Relaxed point defects in BeSiCu2Te4 (I-42m)

Each is one defect in a periodic cell, named by the atoms that it adds and removes. Nearby atoms may have rearranged, and its site needn't be the most stable one. Unless it was free, the lattice is the bulk crystal's, which may come from another functional.

One interstitial H atom (Be6Cu12HSi6Te24, charge +1), loosely relaxed in r2SCAN:
49
Lattice="2.9052 -8.7155 -5.9493 2.9052 8.7155 -5.9493 8.7155 -2.9052 5.9493" pbc="T T T"
Cu 5.823 -2.968 -8.971
Te 4.335 -4.373 -7.467
Te 7.297 -1.531 -7.48
H 5.772 2.497 -7.536
Te 4.267 1.35 -7.415
Si 5.821 -5.834 -5.98
Be 8.732 -2.962 -6.018
Si 5.794 5.801 -5.958
Si 5.859 -0.111 -5.923
Te 4.342 -7.353 -4.525
Te 7.329 -4.363 -4.51
Te 13.141 -4.391 -4.532
Te 4.317 -1.549 -4.492
Te 10.125 -1.515 -4.533
Te 7.306 1.446 -4.5
Te 4.337 4.264 -4.513
Cu 2.945 -5.791 -3.078
Cu 11.604 -2.987 -3.123
Cu 5.82 -8.743 -2.997
Cu 8.755 -5.851 -3.028
Cu 5.845 -2.95 -3.045
Cu 8.712 -0.06 -3.014
Cu 2.922 -0.04 -3.011
Cu 5.814 2.846 -3.006
Cu 11.611 2.869 -2.99
Te 10.2 -10.232 -1.522
Te 7.267 -7.264 -1.525
Te 4.427 -4.389 -1.491
Te 10.22 -4.4 -1.523
Te 1.432 -1.462 -1.526
Te 7.229 -1.477 -1.513
Te 4.379 1.388 -1.504
Te 10.18 1.378 -1.525
Te 7.246 4.339 -1.536
Be 11.635 -5.857 -0.06
Si 8.725 -8.759 -0.045
Be 5.851 -5.872 -0.038
Si 8.721 -2.936 -0.029
Be 5.805 -0.042 -0.043
Be 11.575 -0.011 -0.018
Si 8.709 2.862 -0.042
Te 10.188 -7.245 1.442
Te 7.242 -4.435 1.441
Te 7.243 1.363 1.432
Te 4.397 -1.456 1.463
Te 10.21 -1.463 1.458
Cu 5.828 -2.95 2.926
Cu 8.726 -0.044 2.937
Be 8.717 -2.948 5.884

One interstitial H atom (Be6Cu12HSi6Te24, charge -1), loosely relaxed in r2SCAN:
49
Lattice="2.9052 -8.7155 -5.9493 2.9052 8.7155 -5.9493 8.7155 -2.9052 5.9493" pbc="T T T"
Cu 5.834 -2.826 -8.894
Te 4.316 -4.325 -7.475
Te 7.361 -1.497 -7.39
Te 4.37 1.472 -7.413
Si 5.811 -5.777 -5.966
Be 8.817 -2.981 -6.003
Be 2.914 -8.679 -5.946
Si 5.86 -0.003 -5.95
Be 8.704 2.92 -5.943
Si 5.782 5.818 -5.934
Te 4.352 -7.276 -4.479
Te 7.294 -4.296 -4.483
Te 4.315 -1.465 -4.496
Te 10.133 -1.473 -4.475
Te 4.296 4.345 -4.461
Te 13.181 -4.193 -4.418
Te 7.265 1.536 -4.45
Cu 5.822 -8.721 -2.984
Cu 2.917 -5.808 -2.987
Cu 8.676 -5.804 -2.986
Cu 5.787 -2.899 -3.001
Cu 11.611 -2.856 -2.953
Cu 2.865 0.016 -3.018
Cu 8.667 -0.002 -3.03
Cu 5.816 2.98 -2.917
Cu 8.652 5.74 -2.903
Te 10.262 1.345 -1.595
Te 10.166 -10.213 -1.46
Te 7.22 -7.224 -1.463
Te 4.371 -4.366 -1.474
Te 10.179 -4.375 -1.505
Te 1.411 -1.41 -1.483
Te 7.209 -1.42 -1.5
Te 4.346 1.438 -1.51
Te 7.335 4.257 -1.337
Be 11.635 -5.802 -0.05
Be 11.64 0.002 -0.054
Si 8.719 -8.705 0.01
Si 8.695 -2.898 -0.013
Be 5.742 -0.022 -0.03
Si 9.113 2.514 0.361
H 9.955 1.662 1.294
Te 10.171 -1.394 1.449
Te 10.234 -7.211 1.46
Te 7.215 -4.371 1.486
Te 4.392 -1.453 1.491
Te 7.09 1.338 1.487
Cu 8.737 -5.794 2.929
Cu 8.634 -0.027 2.967

One interstitial H atom (Be6Cu12HSi6Te24, atomic moments summing to 0.6 μB), loosely relaxed in r2SCAN:
49
Lattice="2.9052 -8.7155 -5.9493 2.9052 8.7155 -5.9493 8.7155 -2.9052 5.9493" pbc="T T T"
Cu 5.841 -2.974 -8.972
Cu 8.731 -0.056 -8.956
Te 4.349 -4.371 -7.458
Te 7.402 -1.639 -7.484
H 5.602 2.487 -7.471
Te 4.104 1.459 -7.414
Si 5.821 -5.843 -5.962
Be 8.755 -2.988 -6.013
Be 2.943 -2.934 -5.998
Si 5.885 -0.111 -6.038
Si 11.624 -0.048 -5.985
Be 8.74 2.834 -5.971
Si 5.813 5.788 -5.966
Te 4.324 -7.361 -4.499
Te 7.329 -4.373 -4.496
Te 13.14 -4.398 -4.521
Te 4.345 -1.537 -4.509
Te 10.116 -1.522 -4.537
Te 7.318 1.441 -4.497
Te 4.342 4.264 -4.525
Cu 11.599 -2.987 -3.133
Cu 8.758 -5.855 -3.014
Cu 2.9 -5.811 -3.048
Cu 5.845 -2.943 -3.04
Cu 2.927 -0.047 -3.022
Cu 8.736 -0.041 -3.007
Cu 5.823 2.85 -3.014
Te 10.2 -10.239 -1.512
Te 7.259 -7.272 -1.525
Te 4.435 -4.399 -1.503
Te 10.225 -4.397 -1.517
Te 1.439 -1.465 -1.521
Te 7.247 -1.469 -1.52
Te 4.381 1.391 -1.509
Te 10.217 1.376 -1.52
Te 7.223 4.367 -1.529
Be 5.826 -0.031 -0.052
Si 8.71 2.869 -0.082
Si 8.729 -2.927 -0.021
Be 11.549 0.041 -0.017
Be 11.621 5.753 -0.049
Te 10.205 -7.239 1.418
Te 7.247 -4.438 1.439
Te 4.421 -1.45 1.437
Te 7.252 1.371 1.432
Te 10.206 -1.446 1.472
Cu 8.728 -5.852 2.94
Cu 5.828 -2.952 2.925
Cu 8.719 -0.033 2.958
